Relaxed structures: P6422 TaSi2(10-11) on P-6m2 WC(10-10)

2 cells of TaSi2(10-11) on 9 of WC(10-10), with [2-1-1-3] along [0001]; the film is strained by +4.9% and −4.4% in the plane and −0.2% along its normal. The learned potential PET-MAD placed the film on the substrate, for up to three pairs of terminations. DFT then relaxed up to 6 Å on each side of the interface, with the rest of the substrate held and the rest of the film rigid, and the same atoms of each slab alone.

The strained slab of P6422 TaSi2(10-11) alone (48 Si and 24 Ta atoms), relaxed in r2SCAN+rVV10:
72
Lattice="-8.4986 0 0 -2.8329 -8.7147 0 0 0 26.88" pbc="T T F"
Si -8.839 -7.394 6.811
Si -7.423 -3.037 6.811
Si -5.401 -7.037 7.332
Si -3.984 -2.68 7.332
Ta -2.905 -7.823 7.413
Ta -1.488 -3.465 7.413
Ta -7.378 -5.427 7.906
Ta -5.962 -1.07 7.906
Si -9.925 -5.892 8.357
Si -8.509 -1.535 8.357
Ta -3.923 -5.143 8.498
Ta -2.506 -0.785 8.498
Si -7.319 -7.844 8.835
Si -5.902 -3.487 8.835
Si -9.874 -8.168 9.564
Si -8.457 -3.811 9.564
Si -3.904 -7.498 9.715
Si -2.487 -3.141 9.715
Si -5.8 -5.851 10.184
Si -4.384 -1.494 10.184
Ta -8.373 -6.293 10.727
Si -2.496 -5.624 10.739
Ta -6.956 -1.935 10.727
Si -1.08 -1.266 10.739
Ta -5.795 -8.251 11.355
Ta -4.378 -3.894 11.355
Si -6.931 -4.371 11.936
Si -5.514 -0.013 11.936
Ta -10.92 -8.001 11.953
Ta -9.504 -3.643 11.953
Si -4.358 -6.284 12.452
Si -2.942 -1.927 12.452
Si -6.912 -6.671 13.051
Si -9.464 -5.998 13.146
Si -5.495 -2.314 13.051
Si -8.048 -1.641 13.146
Si -4.265 -8.678 13.723
Si -2.848 -4.321 13.723
Si -9.505 -8.453 14.227
Si -8.089 -4.096 14.227
Ta -5.471 -4.752 14.261
Ta -4.055 -0.395 14.261
Ta -2.849 -6.699 14.84
Ta -1.432 -2.342 14.84
Si -5.422 -7.183 15.417
Ta -8.01 -6.454 15.396
Si -4.006 -2.825 15.417
Ta -6.594 -2.097 15.396
Si -9.912 -4.753 15.929
Si -8.495 -0.395 15.929
Si -3.985 -5.11 16.526
Si -2.568 -0.752 16.526
Si -6.536 -4.445 16.636
Si -5.12 -0.088 16.636
Si -9.835 -7.113 17.214
Si -8.419 -2.756 17.214
Ta -3.964 -7.55 17.632
Ta -2.548 -3.193 17.632
Si -6.571 -6.894 17.756
Si -5.155 -2.536 17.756
Ta -8.478 -5.138 18.318
Ta -7.062 -0.781 18.318
Ta -5.068 -4.938 18.872
Ta -3.652 -0.581 18.872
Si -2.468 -5.625 18.961
Si -1.052 -1.268 18.961
Si -8.439 -7.565 19.356
Si -7.022 -3.208 19.356
Si -2.685 -7.841 20.008
Si -5.083 -7.401 20.012
Si -1.268 -3.483 20.008
Si -3.667 -3.043 20.012

The interface (45 C, 48 Si, 24 Ta and 45 W atoms), relaxed in r2SCAN+rVV10:
162
Lattice="-8.4986 0 0 -2.8329 -8.7147 0 0 0 38.4" pbc="T T F"
W -8.501 -5.81 6.512
W -5.668 -5.81 6.512
W -2.835 -5.81 6.512
W -8.501 -2.905 6.512
W -5.668 -2.905 6.512
W -2.835 -2.905 6.512
W -5.668 0 6.512
W -2.835 0 6.512
W -0.002 0 6.512
C -9.918 -7.263 7.238
C -7.086 -7.263 7.238
C -4.253 -7.263 7.238
C -7.086 -4.358 7.238
C -4.253 -4.358 7.238
C -1.42 -4.358 7.238
C -7.086 -1.453 7.238
C -4.253 -1.453 7.238
C -1.42 -1.453 7.238
W -8.5 -7.262 8.943
W -5.667 -7.262 8.943
W -2.834 -7.262 8.943
W -8.5 -4.357 8.943
W -5.667 -4.357 8.943
W -2.834 -4.357 8.943
W -8.5 -1.452 8.943
W -5.667 -1.452 8.943
W -2.834 -1.452 8.943
C -9.92 -5.81 9.799
C -7.087 -5.81 9.799
C -4.254 -5.81 9.799
C -7.087 -2.905 9.799
C -4.254 -2.905 9.799
C -1.421 -2.905 9.799
C -7.087 0 9.799
C -4.254 0 9.799
C -1.421 0 9.799
W -8.499 -5.81 11.473
W -5.666 -5.81 11.473
W -2.833 -5.81 11.473
W -8.499 -2.905 11.473
W -5.666 -2.905 11.473
W -2.833 -2.905 11.473
W -5.666 0 11.473
W -2.833 0 11.473
W 0 0 11.473
C -9.915 -7.262 12.312
C -7.082 -7.262 12.312
C -4.249 -7.262 12.312
C -7.082 -4.357 12.312
C -4.249 -4.357 12.312
C -1.416 -4.357 12.312
C -7.082 -1.452 12.312
C -4.249 -1.452 12.312
C -1.416 -1.452 12.312
W -8.495 -7.264 13.993
W -5.67 -7.264 13.989
W -2.833 -7.26 13.977
W -8.496 -4.366 13.984
W -5.667 -4.356 13.993
W -2.835 -4.356 13.987
W -8.499 -1.454 13.978
W -2.834 -1.459 13.994
W -5.663 -1.45 13.993
C -9.907 -8.71 14.82
C -9.91 -5.807 14.825
C -7.074 -5.81 14.842
C -4.271 -5.81 14.805
C -7.071 -2.901 14.827
C -4.25 -2.904 14.841
C -1.427 -2.92 14.827
C -4.241 -0.004 14.83
C -1.425 0 14.803
W -2.837 -8.691 16.449
W -8.5 -8.709 16.519
W -8.464 -5.798 16.509
W -5.653 -5.819 16.531
W -2.866 -5.799 16.456
W -8.494 -2.936 16.454
W -5.659 -2.853 16.522
W -2.824 -0.02 16.493
W -2.848 -2.905 16.565
C -4.31 -4.368 17.219
C -1.404 -1.454 17.163
C -9.896 -7.304 17.295
C -7.044 -7.278 17.296
C -4.239 -7.284 17.295
C -4.237 -1.453 17.33
C -9.903 -4.361 17.35
C -7.086 -4.327 17.359
C -7.137 -1.371 17.355
Si -10.098 -5.987 18.549
Si -8.699 -1.701 18.523
Si -5.677 -4.143 18.755
Si -7.352 -8.104 18.938
Si -3.794 -7.587 19.133
Ta -8.364 -4.281 19.248
Ta -9.871 -8.641 19.297
Si -2.398 -3.573 19.469
Ta -4.389 -1.923 19.504
Ta -5.853 -6.285 20.111
Si -8.422 -6.677 20.55
Si -6.878 -2.381 20.476
Ta -2.472 -5.941 20.763
Ta -1.001 -1.631 20.768
Si -2.988 -0.025 20.845
Si -4.386 -4.232 20.953
Si -5.48 -0.395 21.603
Si -6.926 -4.642 21.664
Si -10.85 -8.367 21.75
Si -9.454 -3.998 21.763
Si -4.314 -6.717 22.362
Si -2.87 -2.369 22.39
Ta -6.864 -7.16 22.793
Si -9.468 -6.491 22.889
Ta -5.438 -2.788 22.853
Si -8.036 -2.113 22.871
Ta -2.846 -4.751 23.484
Ta -1.449 -0.39 23.454
Ta -7.989 -4.5 24.029
Ta -6.572 -0.143 24.029
Si -5.39 -5.227 24.064
Si -3.974 -0.87 24.064
Si -2.833 -7.127 24.557
Si -1.416 -2.769 24.557
Si -5.386 -7.514 25.156
Si -3.969 -3.157 25.156
Si -7.938 -6.841 25.251
Si -6.522 -2.484 25.251
Si -9.821 -5.163 25.828
Si -8.405 -0.806 25.828
Si -6.563 -4.938 26.332
Si -5.147 -0.581 26.332
Ta -3.945 -5.595 26.366
Ta -2.529 -1.237 26.366
Ta -9.835 -7.546 26.925
Ta -8.419 -3.188 26.925
Si -3.876 -8.033 27.458
Ta -6.517 -7.293 27.518
Si -2.46 -3.676 27.458
Ta -5.1 -2.936 27.518
Si -8.422 -5.572 28.037
Si -7.006 -1.215 28.037
Si -2.457 -5.945 28.615
Si -1.041 -1.588 28.615
Si -5.052 -5.278 28.725
Si -3.636 -0.92 28.725
Si -8.359 -7.964 29.345
Si -6.942 -3.607 29.345
Si -5.008 -7.761 29.625
Si -3.591 -3.404 29.625
Ta -10.949 -8.363 29.775
Ta -9.533 -4.006 29.775
Ta -6.912 -6.002 30.435
Ta -5.495 -1.644 30.435
Si -9.532 -6.37 30.941
Ta -3.622 -5.771 30.91
Si -8.115 -2.013 30.941
Ta -2.205 -1.413 30.91
Si -7.384 -8.309 31.636
Si -5.967 -3.951 31.636
Si -5.105 -7.678 31.967
Si -3.689 -3.32 31.967

The strained slab of P6422 TaSi2(10-11) alone (48 Si and 24 Ta atoms), relaxed in r2SCAN+rVV10:
72
Lattice="-8.4986 0 0 -2.8329 -8.7147 0 0 0 26.88" pbc="T T F"
Si -9.192 -6.628 6.577
Si -7.776 -2.271 6.577
Si -7.285 -8.309 7.141
Si -5.869 -3.952 7.141
Si -3.934 -7.976 7.704
Ta -8.485 -4.452 7.694
Si -2.518 -3.619 7.703
Ta -7.068 -0.094 7.694
Ta -5.889 -6.35 8.221
Ta -4.473 -1.993 8.221
Ta -2.435 -6.075 8.821
Ta -1.019 -1.718 8.822
Si -8.388 -6.842 8.876
Si -6.971 -2.484 8.876
Si -4.391 -4.408 9.241
Si -2.974 -0.051 9.241
Si -6.967 -4.77 9.915
Si -5.55 -0.413 9.915
Si -10.939 -8.444 10.028
Si -9.522 -4.086 10.028
Si -4.33 -6.786 10.53
Si -2.913 -2.429 10.53
Ta -6.898 -7.24 11.112
Si -9.538 -6.557 11.119
Ta -5.481 -2.883 11.112
Si -8.122 -2.2 11.119
Ta -2.903 -4.823 11.696
Ta -1.487 -0.466 11.696
Si -5.446 -5.311 12.32
Ta -8.044 -4.584 12.286
Si -4.029 -0.953 12.32
Ta -6.628 -0.227 12.286
Si -2.888 -7.211 12.814
Si -1.472 -2.853 12.814
Si -5.441 -7.598 13.412
Si -4.025 -3.241 13.412
Si -7.994 -6.925 13.508
Si -6.577 -2.568 13.508
Si -9.877 -5.247 14.085
Si -8.46 -0.89 14.085
Ta -4.001 -5.679 14.623
Si -6.619 -5.022 14.588
Ta -2.584 -1.321 14.623
Si -5.202 -0.665 14.588
Ta -9.891 -7.63 15.182
Ta -8.474 -3.272 15.182
Si -3.932 -8.117 15.714
Si -2.515 -3.76 15.714
Ta -6.572 -7.378 15.775
Ta -5.156 -3.02 15.775
Si -8.478 -5.656 16.293
Si -7.062 -1.299 16.293
Si -2.513 -6.029 16.872
Si -1.097 -1.672 16.872
Si -5.108 -5.362 16.981
Si -3.691 -1.004 16.981
Si -8.415 -8.048 17.601
Si -6.998 -3.691 17.601
Si -5.064 -7.845 17.882
Si -3.647 -3.487 17.882
Ta -11.005 -8.447 18.031
Ta -9.588 -4.09 18.031
Ta -6.967 -6.086 18.692
Ta -5.551 -1.728 18.692
Si -9.587 -6.455 19.198
Ta -3.677 -5.855 19.166
Si -8.171 -2.097 19.198
Ta -2.261 -1.497 19.166
Si -7.439 -8.393 19.892
Si -6.023 -4.035 19.892
Si -5.161 -7.761 20.223
Si -3.744 -3.404 20.223

The interface (45 C, 48 Si, 24 Ta and 45 W atoms), relaxed in r2SCAN+rVV10:
162
Lattice="-8.4986 0 0 -2.8329 -8.7147 0 0 0 38.4" pbc="T T F"
W -8.501 -5.81 6.715
W -5.668 -5.81 6.715
W -2.835 -5.81 6.715
W -8.501 -2.905 6.715
W -5.668 -2.905 6.715
W -2.835 -2.905 6.715
W -5.668 0 6.715
W -2.835 0 6.715
W -0.002 0 6.715
C -9.918 -7.263 7.441
C -7.086 -7.263 7.441
C -4.253 -7.263 7.441
C -7.086 -4.358 7.441
C -4.253 -4.358 7.441
C -1.42 -4.358 7.441
C -7.086 -1.453 7.441
C -4.253 -1.453 7.441
C -1.42 -1.453 7.441
W -8.5 -7.262 9.146
W -5.667 -7.262 9.146
W -2.834 -7.262 9.146
W -8.5 -4.357 9.146
W -5.667 -4.357 9.146
W -2.834 -4.357 9.146
W -8.5 -1.452 9.146
W -5.667 -1.452 9.146
W -2.834 -1.452 9.146
C -9.92 -5.81 10.002
C -7.087 -5.81 10.002
C -4.254 -5.81 10.002
C -7.087 -2.905 10.002
C -4.254 -2.905 10.002
C -1.421 -2.905 10.002
C -7.087 0 10.002
C -4.254 0 10.002
C -1.421 0 10.002
W -8.499 -5.81 11.676
W -5.666 -5.81 11.676
W -2.833 -5.81 11.676
W -8.499 -2.905 11.676
W -5.666 -2.905 11.676
W -2.833 -2.905 11.676
W -5.666 0 11.676
W -2.833 0 11.676
W 0 0 11.676
C -9.915 -7.262 12.515
C -7.082 -7.262 12.515
C -4.249 -7.262 12.515
C -7.082 -4.357 12.515
C -4.249 -4.357 12.515
C -1.416 -4.357 12.515
C -7.082 -1.452 12.515
C -4.249 -1.452 12.515
C -1.416 -1.452 12.515
W -8.504 -7.254 14.202
W -5.669 -7.259 14.174
W -2.83 -7.264 14.188
W -8.501 -4.357 14.21
W -5.669 -4.357 14.19
W -2.833 -4.356 14.192
W -8.497 -1.458 14.197
W -2.834 -1.458 14.173
W -5.672 -1.446 14.182
C -9.916 -8.71 15.04
C -7.09 -5.809 15.035
C -4.255 -5.819 15.016
C -7.089 -2.906 15.034
C -4.253 -2.897 15.007
C -1.415 -2.906 15.039
C -4.274 -0.002 15
C -1.4 -0.003 15.003
C -9.907 -5.805 15.052
W -5.668 -8.714 16.597
W -11.307 -8.707 16.717
W -2.843 -5.853 16.679
W -5.666 -5.839 16.679
W -8.512 -2.901 16.747
W -5.664 -2.865 16.669
W -2.842 -2.869 16.678
W -5.691 -0.016 16.722
W -8.498 -5.796 16.771
C -7.071 -7.257 17.426
C -4.272 -4.372 17.414
C -4.249 -7.291 17.503
C -7.053 -4.38 17.537
C -7.083 -1.455 17.531
C -1.433 -1.49 17.506
C -9.952 -7.221 17.622
C -1.463 -4.276 17.589
C -4.236 -1.424 17.553
Si -6.917 -8.431 18.837
Si -2.959 -4.618 18.783
Si -5.562 -4.084 18.81
Si -1.606 -0.19 18.778
Si -8.88 -6.692 19.22
Si -7.407 -2.201 19.234
Ta -2.925 -7.097 19.51
Ta -1.474 -2.75 19.548
Si -4.164 -2.062 19.519
Si -5.527 -6.361 19.941
Ta -7.522 -4.662 20.28
Ta -6.027 -0.301 20.402
Si -8.61 -0.768 20.84
Si -10.031 -5.158 20.864
Ta -4.119 -4.378 20.974
Ta -2.704 -0.031 20.972
Si -6.041 -2.712 21.431
Si -7.456 -7.065 21.468
Si -10.03 -7.44 22.001
Si -8.602 -3.083 21.98
Si -2.629 -2.421 22.049
Si -4.053 -6.763 22.076
Si -5.981 -5.086 22.689
Si -4.557 -0.747 22.682
Ta -8.566 -5.519 23.184
Si -2.669 -4.856 23.204
Ta -7.147 -1.173 23.19
Si -1.252 -0.508 23.209
Ta -5.962 -7.482 23.796
Ta -4.547 -3.125 23.795
Si -8.498 -7.965 24.395
Ta -2.598 -7.238 24.36
Si -7.082 -3.607 24.395
Ta -1.182 -2.881 24.36
Si -4.524 -5.507 24.889
Si -3.108 -1.15 24.889
Si -7.077 -5.894 25.487
Si -5.661 -1.537 25.487
Si -9.63 -5.222 25.583
Si -8.213 -0.864 25.583
Si -4.431 -7.901 26.16
Si -3.014 -3.544 26.16
Ta -7.066 -8.337 26.666
Si -9.672 -7.677 26.657
Ta -5.649 -3.979 26.666
Si -8.255 -3.32 26.657
Ta -3.029 -5.935 27.236
Ta -1.612 -1.578 27.236
Si -5.599 -6.407 27.832
Ta -8.202 -5.677 27.846
Si -4.183 -2.05 27.832
Ta -6.786 -1.319 27.846
Si -3.024 -8.318 28.358
Si -1.607 -3.961 28.358
Si -5.552 -8.709 28.891
Si -4.135 -4.352 28.891
Si -8.134 -8.032 29.032
Si -6.717 -3.675 29.032
Si -10.039 -6.358 29.711
Si -8.622 -2.001 29.711
Ta -4.169 -6.761 30.104
Ta -2.752 -2.404 30.104
Si -6.724 -6.126 30.182
Si -5.307 -1.769 30.182
Ta -8.623 -4.399 30.726
Ta -7.207 -0.042 30.726
Ta -6.601 -8.563 31.144
Ta -5.184 -4.206 31.144
Si -2.653 -4.764 31.31
Si -1.237 -0.407 31.31
Si -8.506 -6.856 31.725
Si -7.089 -2.499 31.725

The strained slab of P6422 TaSi2(10-11) alone (48 Si and 24 Ta atoms), relaxed in r2SCAN+rVV10:
72
Lattice="-8.4986 0 0 -2.8329 -8.7147 0 0 0 26.88" pbc="T T F"
Si -5.288 -4.658 6.784
Si -2.882 -4.649 6.842
Si -3.87 -0.303 6.784
Si -1.464 -0.292 6.842
Si -9.1 -6.52 7.456
Si -7.684 -2.163 7.456
Ta -3.178 -6.968 8.056
Si -5.738 -6.463 8.137
Ta -1.762 -2.61 8.056
Si -4.322 -2.106 8.137
Ta -7.581 -4.631 8.505
Ta -6.165 -0.274 8.505
Si -1.645 -5.051 9.141
Si -0.228 -0.693 9.141
Ta -5.626 -8.712 9.31
Ta -4.209 -4.355 9.31
Si -7.636 -7.014 9.605
Si -6.22 -2.657 9.606
Si -10.124 -7.39 10.259
Si -8.708 -3.033 10.259
Si -4.166 -6.716 10.425
Si -2.75 -2.359 10.425
Si -6.09 -5.069 10.937
Si -4.674 -0.712 10.937
Ta -8.65 -5.5 11.49
Si -2.751 -4.838 11.503
Ta -7.234 -1.142 11.49
Si -1.334 -0.481 11.503
Ta -6.06 -7.465 12.081
Ta -4.644 -3.107 12.081
Si -8.595 -7.942 12.707
Ta -2.695 -7.215 12.673
Si -7.178 -3.585 12.707
Ta -1.278 -2.858 12.673
Si -4.621 -5.484 13.201
Si -3.204 -1.127 13.201
Si -7.174 -5.872 13.799
Si -5.757 -1.514 13.799
Si -9.726 -5.199 13.895
Si -8.31 -0.841 13.895
Si -4.527 -7.878 14.472
Si -3.111 -3.521 14.472
Ta -7.162 -8.314 14.978
Si -9.768 -7.654 14.969
Ta -5.746 -3.957 14.978
Si -8.352 -3.297 14.969
Ta -3.125 -5.912 15.548
Ta -1.708 -1.555 15.548
Si -5.696 -6.384 16.145
Si -4.279 -2.027 16.145
Ta -8.299 -5.654 16.159
Ta -6.882 -1.297 16.159
Si -3.12 -8.295 16.67
Si -1.704 -3.938 16.67
Si -5.648 -8.687 17.203
Si -4.232 -4.329 17.203
Si -8.23 -8.01 17.345
Si -6.814 -3.652 17.345
Si -10.135 -6.335 18.023
Si -8.719 -1.978 18.023
Ta -4.265 -6.738 18.417
Ta -2.849 -2.381 18.417
Si -6.82 -6.103 18.495
Si -5.404 -1.746 18.495
Ta -8.72 -4.376 19.038
Ta -7.303 -0.019 19.038
Ta -6.697 -8.54 19.456
Ta -5.281 -4.183 19.456
Si -2.75 -4.741 19.623
Si -1.333 -0.384 19.623
Si -8.602 -6.833 20.037
Si -7.186 -2.476 20.037
